Relaxed structures: Im-3m Cr(110) on R3m CsGeI3(11-20)

4 cells of Cr(110) on 1 of CsGeI3(11-20), with [001] along [1-10-1]; the film is strained by +2.9% and −0.1% in the plane and −1.5% along its normal. The learned potential PET-MAD placed the film on the substrate, for up to three pairs of terminations. DFT then relaxed up to 6 Å on each side of the interface, with the rest of the substrate held and the rest of the film rigid, and the same atoms of each slab alone.

The interface (48 Cr, 6 Cs, 6 Ge and 18 I atoms), relaxed in r2SCAN+rVV10:
78
Lattice="5.9553 0 0 0.2331 8.5009 0 0 0 50.4" pbc="T T F"
I 3.172 2.799 6.926
Ge 3.184 0.594 8.517
I 5.899 0.033 8.602
Cs 0.163 4.217 9.08
I 3.145 6.309 10.831
I 3.036 1.965 10.897
I 6.019 4.215 12.938
Ge 3.276 4.501 12.938
Cs 6.187 8.499 12.938
I 3.01 2.07 15.041
I 3.126 6.321 15.004
Ge 3.16 0.25 17.107
Cs 6.07 4.248 17.107
I 6.135 8.465 17.107
I 3.01 2.07 19.173
I 3.126 6.321 19.211
I 6.019 4.215 21.277
Ge 3.276 4.501 21.277
Cs 6.187 8.499 21.277
I 3.126 6.321 23.343
I 3.01 2.07 23.381
Ge 3.16 0.25 25.447
Cs 6.07 4.248 25.447
I 6.135 8.465 25.447
I 3.088 2.34 27.3
I 3.282 6.537 28.035
Cs 0.106 0.398 29.212
I 0.248 5.304 30.899
I 3.165 2.499 31.027
Ge 3.223 7.018 31.217
Cr 1.744 6.281 33.138
Cr 4.775 6.295 33.139
Cr 3.215 4.213 33.205
Cr 0.375 8.431 33.229
Cr 3.354 8.435 33.238
Cr 1.674 2.021 33.267
Cr 4.654 2.024 33.267
Cr 0.23 4.075 33.27
Cr 0.183 2.045 35.314
Cr 3.16 2.054 35.302
Cr 1.725 4.177 35.282
Cr 4.705 4.179 35.283
Cr 0.294 6.288 35.28
Cr 3.272 6.293 35.261
Cr 1.841 8.409 35.284
Cr 4.828 8.411 35.284
Cr 1.67 2.046 37.367
Cr 4.647 2.046 37.367
Cr 0.239 4.174 37.369
Cr 3.216 4.177 37.364
Cr 1.786 6.296 37.361
Cr 4.761 6.296 37.361
Cr 0.355 8.418 37.366
Cr 3.333 8.417 37.359
Cr 0.18 2.046 39.44
Cr 3.158 2.046 39.44
Cr 1.727 4.171 39.44
Cr 4.705 4.171 39.44
Cr 0.297 6.297 39.44
Cr 3.274 6.297 39.44
Cr 1.844 8.422 39.44
Cr 4.821 8.422 39.44
Cr 1.669 2.046 41.495
Cr 4.647 2.046 41.495
Cr 0.238 4.171 41.495
Cr 3.216 4.171 41.495
Cr 1.785 6.297 41.495
Cr 4.763 6.297 41.495
Cr 0.355 8.422 41.495
Cr 3.333 8.422 41.495
Cr 0.18 2.046 43.549
Cr 3.158 2.046 43.549
Cr 1.727 4.171 43.549
Cr 4.705 4.171 43.549
Cr 0.297 6.297 43.549
Cr 3.274 6.297 43.549
Cr 1.844 8.422 43.549
Cr 4.821 8.422 43.549

The slab of R3m CsGeI3(11-20) alone (6 Cs, 6 Ge and 18 I atoms), relaxed in r2SCAN+rVV10:
30
Lattice="5.9553 0 0 0.2331 8.5009 0 0 0 38.4" pbc="T T F"
I 3.172 2.799 6.939
Ge 3.184 0.594 8.53
I 5.899 0.033 8.615
Cs 0.163 4.217 9.093
I 3.145 6.309 10.844
I 3.036 1.965 10.909
I 6.019 4.215 12.951
Ge 3.276 4.501 12.951
Cs 6.187 8.499 12.951
I 3.126 6.321 15.017
I 3.01 2.07 15.054
Ge 3.16 0.25 17.12
Cs 6.07 4.248 17.12
I 6.135 8.465 17.12
I 3.01 2.07 19.186
I 3.126 6.321 19.224
I 6.019 4.215 21.29
Ge 3.276 4.501 21.29
Cs 6.187 8.499 21.29
I 3.01 2.07 23.394
I 3.126 6.321 23.356
Ge 3.16 0.25 25.459
Cs 6.07 4.248 25.459
I 6.135 8.465 25.459
I 3.136 6.203 27.475
I 3.034 2.045 27.563
Cs 0.28 8.46 29.323
I 6.027 4.336 29.758
Ge 3.289 4.841 29.846
I 3.289 7.019 31.442

The strained slab of Im-3m Cr(110) alone (48 Cr atoms), relaxed in r2SCAN+rVV10:
48
Lattice="5.9553 0 0 0.2331 8.5009 0 0 0 24" pbc="T T F"
Cr 1.666 2.038 6.864
Cr 4.644 2.038 6.864
Cr 0.236 4.163 6.864
Cr 3.213 4.163 6.864
Cr 1.783 6.288 6.864
Cr 4.761 6.288 6.864
Cr 0.352 8.414 6.864
Cr 3.33 8.414 6.864
Cr 0.177 2.038 8.918
Cr 3.155 2.038 8.918
Cr 1.725 4.163 8.918
Cr 4.702 4.163 8.918
Cr 0.294 6.288 8.918
Cr 3.272 6.288 8.918
Cr 1.841 8.414 8.918
Cr 4.819 8.414 8.918
Cr 1.666 2.038 10.973
Cr 4.644 2.038 10.973
Cr 0.236 4.163 10.973
Cr 3.213 4.163 10.973
Cr 1.783 6.288 10.973
Cr 4.761 6.288 10.973
Cr 0.352 8.414 10.973
Cr 3.33 8.414 10.973
Cr 0.177 2.038 13.027
Cr 3.155 2.038 13.027
Cr 1.725 4.163 13.027
Cr 4.702 4.163 13.027
Cr 0.294 6.288 13.027
Cr 3.272 6.288 13.027
Cr 1.841 8.414 13.027
Cr 4.819 8.414 13.027
Cr 1.666 2.038 15.082
Cr 4.644 2.038 15.082
Cr 0.236 4.163 15.082
Cr 3.213 4.163 15.082
Cr 1.783 6.288 15.082
Cr 4.761 6.288 15.082
Cr 0.352 8.414 15.082
Cr 3.33 8.414 15.082
Cr 0.177 2.038 17.136
Cr 3.155 2.038 17.136
Cr 1.725 4.163 17.136
Cr 4.702 4.163 17.136
Cr 0.294 6.288 17.136
Cr 3.272 6.288 17.136
Cr 1.841 8.414 17.136
Cr 4.819 8.414 17.136
